Relaxed structures: R-3m Sr3V2O8(0001) on P-3m1 CaMg2N2(0001)

3 cells of Sr3V2O8(0001) on 7 of CaMg2N2(0001), with [1-100] along [5-4-10]; the film is strained by −3.5% and −3.5% in the plane and +2.6% along its normal. The learned potential PET-MAD placed the film on the substrate, for up to three pairs of terminations. DFT then relaxed up to 6 Å on each side of the interface, with the rest of the substrate held and the rest of the film rigid, and the same atoms of each slab alone.

The interface (21 Ca, 42 Mg, 42 N, 72 O, 27 Sr and 18 V atoms), relaxed in r2SCAN+rVV10:
222
Lattice="-1.7616 9.1534 0 -7.0463 -6.1023 0 0 0 51.2" pbc="T T F"
Mg -7.046 -2.032 6.86
Mg -3.523 -2.032 6.86
Mg -5.285 1.019 6.86
Mg -1.761 1.019 6.86
Mg -7.046 4.07 6.86
Mg -3.523 4.07 6.86
Mg -1.761 7.121 6.86
N -7.046 -4.067 7.451
N -5.284 -1.016 7.451
N -1.761 -1.016 7.451
N -7.046 2.035 7.451
N -3.522 2.035 7.451
N -5.284 5.086 7.451
N -1.761 5.086 7.451
Ca -5.278 -3.047 9.053
Ca -7.04 0.004 9.053
Ca -3.516 0.004 9.053
Ca -8.801 3.055 9.053
Ca -5.278 3.055 9.053
Ca -1.755 3.055 9.053
Ca -3.516 6.106 9.053
N -7.045 -2.035 10.679
N -3.522 -2.034 10.679
N -5.284 1.017 10.679
N -1.761 1.017 10.679
N -7.045 4.068 10.679
N -3.522 4.068 10.679
N -1.761 7.119 10.679
Mg -7.046 -4.068 11.224
Mg -5.284 -1.017 11.224
Mg -1.761 -1.017 11.224
Mg -7.046 2.034 11.224
Mg -3.522 2.034 11.224
Mg -5.284 5.085 11.224
Mg -1.761 5.085 11.224
Mg -7.046 -2.034 12.913
Mg -3.523 -2.034 12.913
Mg -5.285 1.017 12.913
Mg -1.762 1.017 12.913
Mg -7.046 4.068 12.913
Mg -3.523 4.068 12.913
Mg -1.762 7.119 12.913
N -7.046 -4.068 13.472
N -5.285 -1.017 13.472
N -1.762 -1.017 13.472
N -7.046 2.034 13.472
N -3.523 2.034 13.472
N -5.285 5.085 13.472
N -1.762 5.085 13.472
Ca -5.285 -3.051 15.088
Ca -7.046 0 15.088
Ca -3.523 0 15.088
Ca 0 0 15.088
Ca -5.285 3.051 15.088
Ca -1.762 3.051 15.088
Ca -3.523 6.102 15.088
N -7.046 -2.034 16.705
N -3.523 -2.034 16.705
N -5.285 1.017 16.705
N -1.762 1.017 16.705
N -7.046 4.068 16.705
N -3.523 4.068 16.705
N -1.762 7.119 16.705
Mg -7.046 -4.068 17.263
Mg -5.285 -1.017 17.263
Mg -1.762 -1.017 17.263
Mg -7.046 2.034 17.263
Mg -3.523 2.034 17.263
Mg -5.285 5.085 17.263
Mg -1.762 5.085 17.263
Mg -1.766 7.078 18.949
Mg -7.026 -2.033 18.959
Mg -3.504 -2.02 18.951
Mg -5.295 1.017 18.961
Mg -1.776 1.027 18.961
Mg -7.022 4.079 18.963
Mg -3.549 4.085 18.97
N -7.03 -4.059 19.506
N -1.761 -1.014 19.492
N -7.05 2.018 19.502
N -3.541 2.038 19.512
N -5.292 5.115 19.528
N -1.749 5.069 19.511
N -5.272 -1.015 19.569
Ca -1.802 3.109 21.048
Ca -1.753 9.095 20.953
Ca -5.185 -3.019 21.138
Ca -7.07 -0.024 21.203
Ca -3.532 0.047 21.162
Ca -5.286 3.014 21.199
Ca -3.543 6.106 21.217
N -1.731 1.075 22.438
N -7.042 4.014 22.602
N -3.518 4.082 22.622
N -1.822 7.114 22.602
Mg -7.014 -4.17 22.952
N -7.052 -2.075 22.958
N -3.443 -2.031 23.048
N -5.266 1.098 23.006
Mg -1.616 -0.774 23.272
Mg -3.258 2.145 23.342
Mg -7.296 2.06 23.365
Mg -5.316 4.886 23.422
Mg -1.863 5.128 23.429
Mg -5.268 -0.984 23.572
Sr -7.293 -2.883 25.523
O -1.327 -0.127 25.456
Sr -5.271 1.834 25.477
Sr -4.232 6.825 25.495
O -7.74 1.667 25.619
O -2.747 2.296 25.554
O -5.11 4.398 25.564
O -2.062 5.261 25.654
O -6.392 -0.574 25.794
O -3.847 -0.113 26.213
V -7.833 0.137 26.324
O -6.08 -4.885 26.395
O -4.772 -2.607 26.366
V -2.439 0.78 26.362
V -6.329 4.912 26.703
O -3.563 7.028 27.831
O -7.464 -2.612 27.886
O -5.236 1.894 27.89
O -2.059 1.028 28.027
Sr -3.2 3.942 27.984
Sr -5.248 -0.917 28.083
O -7.784 0.246 28.052
Sr -8.624 2.747 28.064
O -5.762 4.693 28.297
V -7.36 -3.067 29.518
V -3.802 7.018 29.509
V -5.51 1.996 29.564
O -6.845 -4.63 29.957
O -3.622 -1.736 29.994
O -7.083 2.376 30.096
O -3.361 5.497 30.116
O -6.266 -1.975 30.221
O -5.135 0.468 30.211
O -4.391 3.068 30.22
O -1.833 3.342 30.191
O -2.742 8.148 30.213
Sr -7.903 -0.056 30.691
Sr -2.618 0.961 30.691
Sr -6.141 5.03 30.691
Sr -4.967 -1.072 32.19
Sr -8.49 2.996 32.19
Sr -3.206 4.013 32.19
O -5.78 -3.467 32.779
O -7.774 -1.6 32.776
O -2.489 -0.583 32.776
O -6.632 0.825 32.783
O -4.018 1.618 32.779
O -1.347 1.842 32.783
O -6.012 3.485 32.776
O -4.87 5.91 32.783
O -2.257 6.703 32.779
V -7.316 -3.107 33.409
V -5.554 1.978 33.409
V -3.793 7.063 33.409
O -4.966 -1.071 34.646
O -8.49 2.998 34.646
O -3.205 4.015 34.646
Sr -7.904 -0.059 34.883
Sr -2.619 0.958 34.883
Sr -6.143 5.026 34.883
O -7.315 -3.103 35.119
O -5.554 1.982 35.119
O -3.792 7.068 35.119
V -4.967 -1.073 36.356
V -8.49 2.995 36.356
V -3.205 4.012 36.356
O -4.501 -2.579 36.986
O -6.504 -0.724 36.985
O -3.896 0.084 36.986
O -1.22 0.293 36.985
O -8.024 1.489 36.986
O -2.739 2.506 36.986
O -7.42 4.152 36.986
O -4.743 4.361 36.985
O -2.135 5.169 36.986
Sr -7.315 -3.107 37.576
Sr -5.554 1.978 37.576
Sr -3.792 7.064 37.576
Sr -7.903 -0.055 39.075
Sr -2.618 0.962 39.075
Sr -6.142 5.03 39.075
O -7.082 -4.62 39.649
O -6.123 -2.148 39.647
O -3.461 -1.539 39.644
O -5.32 0.466 39.649
O -6.984 2.53 39.644
O -4.361 2.937 39.647
O -1.699 3.547 39.644
O -3.559 5.551 39.649
O -2.599 8.022 39.647
V -4.968 -1.073 40.26
V -8.491 2.995 40.26
V -3.206 4.012 40.26
O -7.897 -0.075 41.504
O -2.612 0.943 41.504
O -6.135 5.011 41.504
Sr -7.318 -3.099 41.792
Sr -5.556 1.986 41.792
Sr -3.795 7.071 41.792
O -4.965 -1.083 41.969
O -8.488 2.985 41.969
O -3.203 4.002 41.969
V -7.901 -0.058 43.221
V -2.617 0.959 43.221
V -6.14 5.027 43.221
O -5.918 -3.795 43.839
O -6.85 1.113 43.842
O -4.157 1.29 43.839
O -1.566 2.13 43.842
O -5.089 6.198 43.842
O -2.395 6.375 43.839
O -7.419 -1.55 43.858
O -2.134 -0.532 43.858
O -5.658 3.536 43.858
Sr -4.965 -1.074 44.291
Sr -8.488 2.994 44.291
Sr -3.203 4.012 44.291

The strained slab of R-3m Sr3V2O8(0001) alone (72 O, 27 Sr and 18 V atoms), relaxed in r2SCAN+rVV10:
117
Lattice="-1.7616 9.1534 0 -7.0463 -6.1023 0 0 0 32" pbc="T T F"
Sr -7.296 -3.131 6.614
Sr -5.534 1.959 6.615
Sr -3.77 7.043 6.615
O -3.624 -0.187 6.923
O -7.149 3.883 6.923
O -1.861 4.899 6.922
O -4.802 -2.629 6.964
O -8.323 1.439 6.965
O -3.038 2.455 6.963
O -6.308 -0.385 7.183
O -1.026 0.628 7.183
O -4.549 4.698 7.182
V -6.141 5.035 7.65
V -7.901 -0.051 7.65
V -2.618 0.965 7.65
O -7.49 -3.028 8.922
O -5.728 2.061 8.922
O -3.967 7.143 8.922
Sr -4.818 -1.102 9.102
Sr -8.34 2.968 9.102
Sr -3.056 3.984 9.101
O -8.143 -0.009 9.353
O -2.86 1.01 9.353
O -6.383 5.079 9.353
V -7.314 -3.092 10.624
V -5.552 1.994 10.624
V -3.79 7.078 10.624
O -6.958 -4.643 11.204
O -6.149 -2.008 11.202
O -5.196 0.442 11.203
O -4.387 3.078 11.203
O -3.434 5.527 11.204
O -2.626 8.163 11.202
O -3.514 -1.629 11.3
O -7.037 2.439 11.3
O -1.753 3.456 11.299
Sr -7.902 -0.041 11.8
Sr -2.617 0.976 11.8
Sr -6.141 5.045 11.8
Sr -4.967 -1.057 13.299
Sr -8.49 3.011 13.299
Sr -3.205 4.028 13.299
O -5.779 -3.452 13.889
O -7.773 -1.585 13.884
O -2.489 -0.568 13.884
O -6.631 0.84 13.892
O -4.018 1.633 13.889
O -1.347 1.857 13.892
O -6.012 3.5 13.884
O -4.87 5.925 13.892
O -2.256 6.718 13.889
V -7.315 -3.092 14.518
V -5.554 1.993 14.518
V -3.792 7.078 14.518
O -4.966 -1.056 15.755
O -8.489 3.013 15.755
O -3.204 4.03 15.755
Sr -7.904 -0.044 15.992
Sr -2.619 0.973 15.992
Sr -6.142 5.041 15.992
O -7.315 -3.088 16.228
O -5.553 1.997 16.228
O -3.791 7.083 16.228
V -4.967 -1.058 17.465
V -8.49 3.01 17.465
V -3.205 4.027 17.465
O -4.501 -2.564 18.095
O -6.504 -0.709 18.094
O -3.896 0.099 18.095
O -1.219 0.308 18.094
O -8.024 1.504 18.095
O -2.739 2.521 18.095
O -7.419 4.167 18.095
O -4.742 4.376 18.094
O -2.134 5.184 18.095
Sr -7.315 -3.092 18.685
Sr -5.553 1.993 18.685
Sr -3.792 7.079 18.685
Sr -7.903 -0.04 20.184
Sr -2.618 0.977 20.184
Sr -6.141 5.045 20.184
O -7.082 -4.604 20.758
O -6.122 -2.134 20.756
O -3.46 -1.524 20.753
O -5.32 0.481 20.758
O -6.984 2.545 20.753
O -4.361 2.952 20.756
O -1.699 3.562 20.753
O -3.558 5.566 20.758
O -2.599 8.037 20.756
V -4.967 -1.058 21.369
V -8.491 3.01 21.369
V -3.206 4.027 21.369
O -7.896 -0.06 22.613
O -2.611 0.957 22.613
O -6.135 5.026 22.613
Sr -7.317 -3.084 22.901
Sr -5.556 2.001 22.901
Sr -3.794 7.086 22.901
O -4.964 -1.068 23.078
O -8.487 3 23.078
O -3.202 4.017 23.078
V -7.901 -0.043 24.33
V -2.616 0.974 24.33
V -6.139 5.042 24.33
O -5.918 -3.78 24.948
O -4.156 1.305 24.948
O -2.395 6.39 24.948
O -7.419 -1.534 24.967
O -2.134 -0.517 24.967
O -6.85 1.128 24.951
O -1.565 2.145 24.951
O -5.657 3.551 24.967
O -5.088 6.213 24.951
Sr -4.964 -1.059 25.399
Sr -8.487 3.01 25.399
Sr -3.203 4.027 25.399
